Relaxed point defects in MnFe4Si3 (Amm2)

Each is one defect in a periodic cell, named by the atoms that it adds and removes. Nearby atoms may have rearranged, and its site needn't be the most stable one. Unless it was free, the lattice is the bulk crystal's, which may come from another functional.

One interstitial Se atom (Fe48Mn12SeSi36, net moment 126.8 μB), relaxed in r2SCAN with the lattice free:
97
Lattice="9.3769 0 -0.0184 4.6683 -5.8404 10.3497 -0.0403 -23.3617 20.7178" pbc="T T T"
Fe 7.079 -1.254 1.555
Fe 2.15 -1.566 1.755
Si 4.716 -2.352 2.214
Si 9.327 -2.344 2.213
Fe 2.333 -4.502 5.087
Fe 7.02 -4.471 5.051
Si 4.677 -3.53 5.646
Si 9.35 -3.535 5.65
Fe 4.63 -5.842 5.937
Fe 9.382 -5.842 5.929
Si 7.015 -5.842 6.918
Si 2.322 -5.842 7.002
Fe 1.16 -7.867 7.699
Fe 3.513 -7.851 7.69
Fe 5.84 -7.828 7.682
Fe 8.2 -7.813 7.71
Si 4.624 -5.842 8.3
Si 9.425 -5.842 8.274
Si 4.693 -9.38 9.109
Si 9.344 -9.415 9.081
Fe 6.827 -5.842 9.25
Fe 11.738 -5.842 9.389
Si 2.376 -8.206 9.722
Si 6.979 -8.222 9.727
Mn 9.568 -7.33 10.243
Si 7.027 -11.683 10.413
Mn 4.642 -7.203 10.35
Si 2.327 -11.683 10.536
Fe 8.194 -9.697 11.149
Fe 10.536 -9.706 11.131
Fe 3.506 -9.7 11.154
Fe 5.839 -9.719 11.163
Si 4.674 -11.683 11.797
Si 9.341 -11.683 11.777
Fe 7.01 -11.683 12.821
Fe 2.313 -11.683 12.882
Si 2.32 -13.983 13.232
Si 11.697 -9.383 13.214
Si 7.014 -13.938 13.259
Si 7.014 -9.428 13.259
Mn 4.66 -13.019 13.819
Mn 9.363 -13.016 13.801
Mn 9.363 -10.35 13.801
Mn 4.66 -10.347 13.819
Fe 1.137 -15.538 14.619
Fe 3.483 -15.533 14.615
Fe 5.809 -15.523 14.615
Fe 8.178 -15.546 14.59
Fe 11.689 -13.055 15.401
Fe 7.001 -13.024 15.437
Si 4.642 -13.99 16.018
Si 9.345 -13.996 15.996
Fe 6.988 -17.523 16.322
Fe 2.319 -17.523 16.353
Si 7.009 -15.189 16.629
Si 11.693 -15.209 16.662
Mn 4.681 -18.88 17.241
Mn 9.338 -18.885 17.25
Mn 4.681 -16.166 17.241
Mn 9.338 -16.161 17.25
Fe 7.011 -18.759 18.81
Fe 7.011 -16.288 18.81
Fe 11.685 -16.188 18.84
Fe 2.308 -18.859 18.858
Si 4.635 -19.791 19.449
Si 9.361 -19.826 19.459
Fe 4.722 -17.523 19.781
Fe 9.273 -17.523 19.77
Si 2.27 -20.984 20.096
Si 7.044 -21.001 20.072
Mn 4.859 -21.876 20.611
Mn 9.31 -22.003 20.7
Se 3.357 -23.364 21.503
Fe 5.827 -19.5 21.499
Fe 8.174 -19.506 21.503
Fe 10.507 -19.487 21.512
Fe 12.862 -19.509 21.499
Fe 7.038 -22.111 22.273
Fe 11.487 -21.8 22.455
Si 4.676 -21.014 22.932
Si 9.287 -21.022 22.931
Fe 9.221 -23.364 23.22
Fe 4.832 -23.364 23.306
Si 11.594 -23.364 24.295
Si 6.995 -23.364 24.361
Fe 8.151 -25.355 24.965
Fe 10.477 -25.364 24.964
Fe 3.469 -25.342 24.958
Fe 5.805 -25.349 24.968
Si 4.626 -23.364 25.631
Si 9.311 -23.364 25.597
Si 6.985 -25.678 27.03
Si 11.677 -25.698 26.978
Fe 5.8 -27.219 28.4
Fe 8.16 -27.233 28.428
Fe 10.497 -27.18 28.398
Fe 12.85 -27.196 28.389
